Relaxed structures: Pnma ZrGe(001) on Fd-3m YNi2(110)

4 cells of ZrGe(001) on 3 of YNi2(110), with [100] along [001]; the film is strained by +0.3% and −3.5% in the plane and +1.2% along its normal. The learned potential PET-MAD placed the film on the substrate, for up to three pairs of terminations. DFT then relaxed up to 6 Å on each side of the interface, with the rest of the substrate held and the rest of the film rigid, and the same atoms of each slab alone.

The interface (40 Ge, 60 Ni, 30 Y and 40 Zr atoms), relaxed in r2SCAN+rVV10:
170
Lattice="0 7.101 0 -15.0634 0 0 0 0 38.4" pbc="T T F"
Y -15.055 1.999 6.809
Y -10.034 1.999 6.809
Y -5.013 1.999 6.809
Y -12.546 6.879 6.815
Y -7.525 6.879 6.815
Y -2.504 6.879 6.815
Ni -13.812 4.44 7.221
Ni -11.3 4.433 7.223
Ni -8.791 4.44 7.221
Ni -6.279 4.433 7.223
Ni -3.77 4.44 7.221
Ni -1.258 4.433 7.223
Ni -12.553 2.558 8.1
Ni -7.532 2.558 8.1
Ni -2.511 2.558 8.1
Ni -10.043 6.317 8.101
Ni -5.022 6.317 8.101
Ni -0.001 6.317 8.101
Ni -13.811 0.886 9.343
Ni -11.298 0.89 9.343
Ni -8.79 0.886 9.343
Ni -6.277 0.89 9.343
Ni -3.769 0.886 9.343
Ni -1.256 0.89 9.343
Y -15.06 3.53 9.486
Y -10.039 3.53 9.486
Y -5.018 3.53 9.486
Y -12.55 5.344 9.486
Y -7.529 5.344 9.486
Y -2.507 5.344 9.486
Ni -12.552 2.635 10.667
Ni -7.531 2.635 10.667
Ni -2.509 2.635 10.667
Ni -10.042 6.241 10.669
Ni -5.02 6.241 10.669
Ni 0.001 6.241 10.669
Y -12.553 0 11.919
Y -7.532 0 11.919
Y -2.511 0 11.919
Y -10.042 1.775 11.919
Y -5.021 1.775 11.919
Y 0 1.775 11.919
Ni -13.808 4.438 11.919
Ni -11.298 4.438 11.919
Ni -8.787 4.438 11.919
Ni -6.276 4.438 11.919
Ni -3.766 4.438 11.919
Ni -1.255 4.438 11.919
Ni -12.547 2.683 13.098
Ni -7.532 2.662 13.135
Ni -2.509 2.673 13.079
Ni -15.058 6.229 13.178
Ni -10.037 6.212 13.19
Ni -5.024 6.205 13.181
Y -5.025 3.606 14.345
Ni -13.806 0.94 14.4
Ni -11.272 0.924 14.397
Ni -8.767 0.885 14.441
Ni -6.282 0.86 14.4
Ni -3.758 0.89 14.356
Ni -1.253 0.93 14.415
Y -10.025 3.572 14.393
Y -0.003 3.587 14.388
Y -7.531 5.394 14.543
Y -12.534 5.54 14.605
Y -2.511 5.485 14.57
Ni -2.545 2.695 15.444
Ni -12.534 2.721 15.492
Ni -7.495 2.597 15.571
Ni -0.028 6.262 15.725
Ni -9.965 6.218 15.783
Ni -5.036 6.199 15.787
Y -4.907 1.705 16.776
Ni -11.162 4.426 16.832
Ni -1.25 4.376 16.837
Ni -13.918 4.45 16.79
Y -10.165 1.671 16.941
Ni -6.236 4.312 16.921
Ni -3.784 4.394 16.871
Y -14.936 1.624 16.984
Ni -8.732 4.262 16.982
Y -7.518 6.789 17.42
Ni -2.398 2.527 17.688
Y -2.488 6.782 17.657
Ni -12.606 2.86 17.764
Ni -7.405 2.279 17.885
Y -12.55 6.576 17.905
Ni -0.094 6.033 18.251
Ni -9.913 6.024 18.354
Ni -5.065 5.96 18.376
Zr -14.604 3.854 19.472
Zr -10.922 3.851 19.491
Zr -3.449 3.896 19.479
Zr -7.118 4.02 19.52
Ge -9.007 1.888 19.578
Ge -5.365 1.902 19.561
Ge -1.459 1.884 19.633
Ge -12.795 1.818 19.705
Ge -1.527 5.598 20.415
Ge -9.023 5.59 20.567
Ge -12.77 5.506 20.701
Ge -5.261 5.587 20.707
Zr -14.682 0.365 20.822
Zr -10.88 0.4 20.858
Zr -7.152 0.445 20.918
Zr -3.428 0.456 20.863
Zr -12.788 2.914 22.238
Zr -9.016 2.918 22.183
Zr -5.273 2.921 22.177
Zr -1.512 2.923 22.18
Ge -14.697 4.861 22.301
Ge -10.893 4.864 22.334
Ge -7.152 4.873 22.345
Ge -3.374 4.879 22.313
Ge -14.685 1.323 23.394
Ge -10.908 1.326 23.419
Ge -3.379 1.339 23.427
Ge -7.144 1.342 23.453
Zr -12.798 6.436 23.548
Zr -1.499 6.442 23.51
Zr -9.028 6.451 23.533
Zr -5.261 6.451 23.552
Zr -14.679 3.993 24.943
Zr -10.913 3.993 24.943
Zr -7.147 3.993 24.943
Zr -3.381 3.993 24.943
Ge -12.795 2.029 25.073
Ge -9.03 2.029 25.073
Ge -5.264 2.029 25.073
Ge -1.498 2.029 25.073
Ge -12.795 5.58 26.145
Ge -9.029 5.58 26.145
Ge -5.264 5.58 26.145
Ge -1.498 5.58 26.145
Zr -14.678 0.443 26.275
Zr -10.912 0.443 26.275
Zr -7.147 0.443 26.275
Zr -3.381 0.443 26.275
Zr -12.795 2.944 27.667
Zr -9.029 2.944 27.667
Zr -5.263 2.944 27.667
Zr -1.498 2.944 27.667
Ge -14.677 4.914 27.775
Ge -10.911 4.914 27.775
Ge -7.145 4.914 27.775
Ge -3.38 4.914 27.775
Ge -14.681 1.395 28.916
Ge -10.915 1.395 28.916
Ge -7.149 1.395 28.916
Ge -3.383 1.395 28.916
Zr -12.796 6.513 28.975
Zr -9.03 6.513 28.975
Zr -5.264 6.513 28.975
Zr -1.499 6.513 28.975
Zr -14.678 3.994 30.354
Zr -10.912 3.994 30.354
Zr -7.147 3.994 30.354
Zr -3.381 3.994 30.354
Ge -12.793 2.1 30.934
Ge -9.027 2.1 30.934
Ge -5.261 2.1 30.934
Ge -1.496 2.1 30.934
Zr -14.679 0.249 31.525
Zr -10.913 0.249 31.525
Zr -7.147 0.249 31.525
Zr -3.382 0.249 31.525
Ge -12.794 5.488 31.606
Ge -9.028 5.488 31.606
Ge -5.263 5.488 31.606
Ge -1.497 5.488 31.606

The strained slab of Pnma ZrGe(001) alone (40 Ge and 40 Zr atoms), relaxed in r2SCAN+rVV10:
80
Lattice="0 7.101 0 -15.0634 0 0 0 0 25.6" pbc="T T F"
Ge -12.769 1.871 6.732
Ge -9.004 1.871 6.732
Ge -5.238 1.871 6.732
Ge -1.472 1.871 6.732
Zr -14.652 3.738 6.867
Zr -10.887 3.738 6.867
Zr -7.121 3.738 6.867
Zr -3.355 3.738 6.867
Ge -12.77 5.575 7.611
Ge -9.004 5.576 7.611
Ge -5.238 5.574 7.614
Ge -1.472 5.575 7.613
Zr -14.652 0.43 8.06
Zr -10.886 0.43 8.06
Zr -7.121 0.43 8.06
Zr -3.355 0.43 8.06
Zr -12.769 2.919 9.395
Zr -9.004 2.919 9.395
Zr -5.238 2.919 9.396
Zr -1.472 2.919 9.395
Ge -14.652 4.866 9.516
Ge -10.886 4.867 9.515
Ge -7.121 4.866 9.516
Ge -3.355 4.866 9.516
Ge -14.652 1.312 10.634
Ge -10.887 1.312 10.634
Ge -7.121 1.312 10.634
Ge -3.355 1.312 10.634
Zr -12.769 6.416 10.709
Zr -9.004 6.416 10.709
Zr -5.238 6.416 10.709
Zr -1.472 6.416 10.709
Zr -14.653 3.966 12.134
Zr -10.887 3.966 12.134
Zr -7.121 3.966 12.134
Zr -3.355 3.966 12.134
Ge -12.769 2.002 12.264
Ge -9.004 2.002 12.264
Ge -5.238 2.002 12.264
Ge -1.472 2.002 12.264
Ge -12.769 5.552 13.336
Ge -9.004 5.552 13.336
Ge -5.238 5.552 13.336
Ge -1.472 5.552 13.336
Zr -14.652 0.415 13.467
Zr -10.887 0.415 13.467
Zr -7.121 0.415 13.467
Zr -3.355 0.415 13.467
Zr -12.769 2.916 14.858
Zr -9.003 2.916 14.858
Zr -5.237 2.916 14.858
Zr -1.472 2.916 14.858
Ge -14.651 4.886 14.967
Ge -10.886 4.886 14.967
Ge -7.12 4.886 14.967
Ge -3.354 4.886 14.967
Ge -14.655 1.367 16.108
Ge -10.889 1.367 16.108
Ge -7.123 1.367 16.108
Ge -3.357 1.367 16.108
Zr -12.77 6.485 16.166
Zr -9.004 6.485 16.166
Zr -5.239 6.485 16.166
Zr -1.473 6.485 16.166
Zr -14.652 3.966 17.546
Zr -10.887 3.966 17.546
Zr -7.121 3.966 17.546
Zr -3.355 3.966 17.546
Ge -12.767 2.072 18.125
Ge -9.002 2.072 18.125
Ge -5.236 2.072 18.125
Ge -1.47 2.072 18.125
Zr -14.653 0.221 18.717
Zr -10.887 0.221 18.717
Zr -7.122 0.221 18.717
Zr -3.356 0.221 18.717
Ge -12.768 5.46 18.798
Ge -9.003 5.46 18.798
Ge -5.237 5.46 18.798
Ge -1.471 5.46 18.798

The interface (40 Ge, 60 Ni, 30 Y and 40 Zr atoms), relaxed in r2SCAN+rVV10:
170
Lattice="0 7.101 0 -15.0634 0 0 0 0 38.4" pbc="T T F"
Ni -12.546 2.671 6.53
Ni -7.525 2.671 6.53
Ni -2.504 2.671 6.53
Y -15.058 3.332 7.205
Y -10.037 3.332 7.205
Y -5.016 3.332 7.205
Y -12.546 5.503 7.262
Y -7.525 5.503 7.262
Y -2.504 5.503 7.262
Ni -13.812 0.883 7.695
Ni -11.294 0.885 7.695
Ni -8.791 0.883 7.695
Ni -6.273 0.885 7.695
Ni -3.77 0.883 7.695
Ni -1.252 0.885 7.695
Ni -10.041 6.11 8.632
Ni -5.02 6.11 8.632
Ni 0.001 6.11 8.632
Ni -12.553 2.714 8.799
Ni -7.532 2.714 8.799
Ni -2.51 2.714 8.799
Ni -13.811 4.45 9.916
Ni -11.297 4.448 9.916
Ni -8.79 4.45 9.916
Ni -6.276 4.448 9.916
Ni -3.769 4.45 9.916
Ni -1.254 4.448 9.916
Y -15.061 1.809 9.997
Y -10.04 1.809 9.997
Y -5.019 1.809 9.997
Y -12.551 7.068 9.986
Y -7.529 7.068 9.986
Y -2.508 7.068 9.986
Ni -12.552 2.682 11.246
Ni -7.531 2.682 11.246
Ni -2.51 2.682 11.246
Ni -10.041 6.202 11.205
Ni -5.02 6.202 11.205
Ni 0.001 6.202 11.205
Ni -13.808 0.888 12.463
Ni -11.298 0.888 12.463
Ni -8.787 0.888 12.463
Ni -6.276 0.888 12.463
Ni -3.766 0.888 12.463
Ni -1.255 0.888 12.463
Y -10.042 3.55 12.463
Y -5.021 3.55 12.463
Y 0 3.55 12.463
Y -12.553 5.326 12.463
Y -7.532 5.326 12.463
Y -2.511 5.326 12.463
Ni -12.556 2.661 13.727
Ni -7.529 2.66 13.726
Ni -2.51 2.697 13.717
Ni -15.052 6.207 13.708
Ni -10.041 6.207 13.684
Ni -5.034 6.206 13.706
Y -2.511 0.11 14.806
Ni -3.797 4.44 14.933
Ni -1.226 4.442 14.938
Y -12.579 7.09 14.938
Y -7.506 7.088 14.943
Y -10.042 1.901 15.04
Ni -13.807 4.442 15.034
Ni -11.293 4.423 14.951
Ni -8.79 4.422 14.955
Ni -6.278 4.44 15.033
Y -15.034 1.88 15.054
Y -5.052 1.883 15.057
Ni -10.04 6.225 16.106
Ni -2.51 2.75 16.247
Ni -5.007 6.21 16.187
Ni -0.016 6.211 16.194
Ni -12.562 2.627 16.283
Ni -7.525 2.615 16.283
Y -2.523 5.422 17.166
Ni -11.352 0.755 17.343
Ni -3.721 0.946 17.308
Ni -1.294 0.947 17.309
Ni -8.739 0.739 17.351
Ni -13.843 0.755 17.443
Y -12.273 5.186 17.444
Ni -6.239 0.736 17.455
Y -7.788 5.178 17.451
Y -15.053 3.446 17.891
Y -5.033 3.404 17.923
Y -10.038 2.903 18.222
Ni -12.676 2.482 18.74
Ni -7.417 2.463 18.73
Ni -2.497 2.704 18.78
Zr -4.347 0.207 19.635
Zr -0.596 0.202 19.62
Zr -11.881 0.238 19.835
Zr -8.133 0.231 19.843
Ge -10.012 5.345 19.756
Ge -2.466 5.231 19.88
Ge -13.811 5.349 19.88
Ge -6.198 5.361 19.878
Ge -13.822 1.917 20.813
Ge -6.188 1.932 20.785
Ge -2.469 1.827 20.949
Ge -10.006 1.874 21.002
Zr -11.877 3.876 21.08
Zr -8.135 3.88 21.068
Zr -4.33 3.861 21.223
Zr -0.61 3.858 21.227
Zr -2.472 6.332 22.447
Zr -10.005 6.343 22.468
Zr -13.773 6.351 22.459
Zr -6.235 6.355 22.459
Ge -11.9 1.211 22.62
Ge -8.107 1.213 22.617
Ge -4.357 1.191 22.593
Ge -0.588 1.186 22.596
Ge -11.889 4.763 23.68
Ge -8.119 4.763 23.675
Ge -4.354 4.779 23.739
Ge -0.59 4.778 23.741
Zr -13.776 2.783 23.804
Zr -10.004 2.783 23.842
Zr -6.232 2.785 23.8
Zr -2.471 2.766 23.822
Zr -11.887 0.333 25.224
Zr -8.121 0.333 25.224
Zr -4.355 0.333 25.224
Zr -0.589 0.333 25.224
Ge -13.769 5.47 25.355
Ge -10.004 5.47 25.355
Ge -6.238 5.47 25.355
Ge -2.472 5.47 25.355
Ge -13.769 1.919 26.427
Ge -10.004 1.919 26.427
Ge -6.238 1.919 26.427
Ge -2.472 1.919 26.427
Zr -11.887 3.883 26.557
Zr -8.121 3.883 26.557
Zr -4.355 3.883 26.557
Zr -0.589 3.883 26.557
Zr -13.769 6.384 27.949
Zr -10.003 6.384 27.949
Zr -6.238 6.384 27.949
Zr -2.472 6.384 27.949
Ge -11.886 1.253 28.057
Ge -8.12 1.253 28.057
Ge -4.354 1.253 28.057
Ge -0.588 1.253 28.057
Ge -11.889 4.835 29.198
Ge -8.123 4.835 29.198
Ge -4.357 4.835 29.198
Ge -0.591 4.835 29.198
Zr -13.77 2.852 29.257
Zr -10.004 2.852 29.257
Zr -6.239 2.852 29.257
Zr -2.473 2.852 29.257
Zr -11.887 0.333 30.636
Zr -8.121 0.333 30.636
Zr -4.355 0.333 30.636
Zr -0.589 0.333 30.636
Ge -13.767 5.541 31.216
Ge -10.002 5.541 31.216
Ge -6.236 5.541 31.216
Ge -2.47 5.541 31.216
Zr -11.887 3.689 31.807
Zr -8.122 3.689 31.807
Zr -4.356 3.689 31.807
Zr -0.59 3.689 31.807
Ge -13.768 1.828 31.888
Ge -10.003 1.828 31.888
Ge -6.237 1.828 31.888
Ge -2.471 1.828 31.888

The interface (40 Ge, 60 Ni, 30 Y and 40 Zr atoms), relaxed in r2SCAN+rVV10:
170
Lattice="0 7.101 0 -15.0634 0 0 0 0 38.4" pbc="T T F"
Ni -12.548 2.611 6.599
Ni -7.527 2.611 6.599
Ni -2.506 2.611 6.599
Ni -15.06 6.273 6.598
Ni -10.039 6.273 6.598
Ni -5.018 6.273 6.598
Y -15.059 3.391 7.228
Y -10.038 3.391 7.228
Y -5.017 3.391 7.228
Y -12.548 5.486 7.228
Y -7.527 5.486 7.228
Y -2.505 5.486 7.228
Ni -13.809 0.889 7.754
Ni -11.298 0.889 7.753
Ni -8.787 0.889 7.754
Ni -6.277 0.889 7.753
Ni -3.766 0.889 7.754
Ni -1.256 0.889 7.753
Ni -12.553 2.728 8.884
Ni -7.532 2.728 8.884
Ni -2.511 2.728 8.884
Ni -10.042 6.15 8.883
Ni -5.021 6.15 8.883
Ni 0 6.15 8.883
Y -10.041 1.818 10.068
Y -5.02 1.818 10.068
Y 0.001 1.818 10.068
Ni -13.809 4.44 10.057
Ni -11.3 4.438 10.058
Ni -8.788 4.44 10.057
Ni -6.279 4.438 10.058
Ni -3.767 4.44 10.057
Ni -1.258 4.438 10.058
Y -12.55 7.058 10.067
Y -7.529 7.058 10.067
Y -2.508 7.058 10.067
Ni -12.553 2.669 11.346
Ni -7.532 2.669 11.346
Ni -2.511 2.669 11.346
Ni -10.042 6.208 11.344
Ni -5.021 6.208 11.344
Ni 0 6.208 11.344
Ni -13.808 0.888 12.573
Ni -11.298 0.888 12.573
Ni -8.787 0.888 12.573
Ni -6.276 0.888 12.573
Ni -3.766 0.888 12.573
Ni -1.255 0.888 12.573
Y -10.042 3.55 12.573
Y -5.021 3.55 12.573
Y 0 3.55 12.573
Y -12.553 5.326 12.573
Y -7.532 5.326 12.573
Y -2.511 5.326 12.573
Ni -12.551 2.698 13.842
Ni -7.558 2.688 13.832
Ni -2.483 2.688 13.832
Ni -10.031 6.211 13.825
Ni -5.02 6.201 13.794
Ni -0.009 6.211 13.824
Y -12.55 0.037 14.97
Y -7.587 0.055 14.994
Y -2.452 0.057 14.993
Y -5.019 1.9 15.059
Ni -6.273 4.417 15.075
Ni -3.764 4.417 15.077
Ni -13.818 4.489 15.08
Ni -11.283 4.489 15.083
Y -15.039 1.925 15.195
Y -10.062 1.925 15.196
Ni -8.779 4.459 15.169
Ni -1.259 4.457 15.167
Ni -5.016 6.187 16.19
Ni -15.038 6.234 16.301
Ni -10.064 6.235 16.306
Ni -7.495 2.628 16.395
Ni -2.542 2.623 16.396
Ni -12.549 2.828 16.363
Ni -6.208 0.837 17.354
Ni -3.83 0.83 17.361
Ni -13.78 0.992 17.387
Ni -11.32 0.991 17.389
Y -12.562 5.38 17.525
Y -7.26 5.403 17.497
Y -2.758 5.405 17.495
Ni -8.794 0.725 17.632
Ni -1.237 0.722 17.632
Y -5.006 3.22 18.078
Y -9.61 3.392 18.058
Y -0.43 3.375 18.07
Ge -12.545 2.784 18.881
Ge -5.005 5.889 19.577
Zr -6.991 0.833 19.741
Zr -3.019 0.834 19.743
Zr -14.374 0.797 19.817
Zr -10.702 0.8 19.814
Ge -8.914 5.881 19.8
Ge -1.097 5.878 19.798
Ge -12.536 6.073 20.179
Ge -8.809 2.469 20.909
Ge -5.005 2.454 20.882
Ge -1.201 2.467 20.917
Zr -6.915 4.453 21.022
Zr -3.095 4.452 21.021
Zr -14.294 4.35 21.113
Zr -10.779 4.352 21.115
Zr -5.004 6.899 22.335
Zr -8.788 6.944 22.44
Zr -1.221 6.942 22.44
Ge -14.357 1.839 22.532
Ge -10.714 1.839 22.531
Ge -6.878 1.784 22.577
Ge -3.131 1.784 22.579
Zr -12.536 6.964 22.621
Ge -6.887 5.348 23.621
Ge -3.121 5.347 23.621
Ge -14.437 5.329 23.673
Ge -10.634 5.33 23.674
Zr -12.536 3.381 23.822
Zr -8.763 3.354 23.799
Zr -5.005 3.365 23.782
Zr -1.245 3.354 23.8
Zr -14.419 0.893 25.192
Zr -10.653 0.893 25.192
Zr -6.887 0.893 25.192
Zr -3.122 0.893 25.192
Ge -12.536 6.03 25.322
Ge -8.77 6.03 25.322
Ge -5.004 6.03 25.322
Ge -1.238 6.03 25.322
Ge -12.536 2.48 26.394
Ge -8.77 2.48 26.394
Ge -5.004 2.48 26.394
Ge -1.238 2.48 26.394
Zr -14.419 4.444 26.524
Zr -10.653 4.444 26.524
Zr -6.887 4.444 26.524
Zr -3.121 4.444 26.524
Zr -12.536 6.945 27.916
Zr -8.77 6.945 27.916
Zr -5.004 6.945 27.916
Zr -1.238 6.945 27.916
Ge -14.418 1.814 28.025
Ge -10.652 1.814 28.025
Ge -6.886 1.814 28.025
Ge -3.12 1.814 28.025
Zr -12.537 3.413 29.224
Zr -8.771 3.413 29.224
Zr -5.005 3.413 29.224
Zr -1.239 3.413 29.224
Ge -14.421 5.396 29.166
Ge -10.655 5.396 29.166
Ge -6.889 5.396 29.166
Ge -3.123 5.396 29.166
Zr -14.419 0.894 30.604
Zr -10.653 0.894 30.604
Zr -6.887 0.894 30.604
Zr -3.121 0.894 30.604
Ge -12.534 6.101 31.183
Ge -8.768 6.101 31.183
Ge -5.002 6.101 31.183
Ge -1.236 6.101 31.183
Zr -14.42 4.25 31.774
Zr -10.654 4.25 31.774
Zr -6.888 4.25 31.774
Zr -3.122 4.25 31.774
Ge -12.535 2.388 31.856
Ge -8.769 2.388 31.856
Ge -5.003 2.388 31.856
Ge -1.237 2.388 31.856
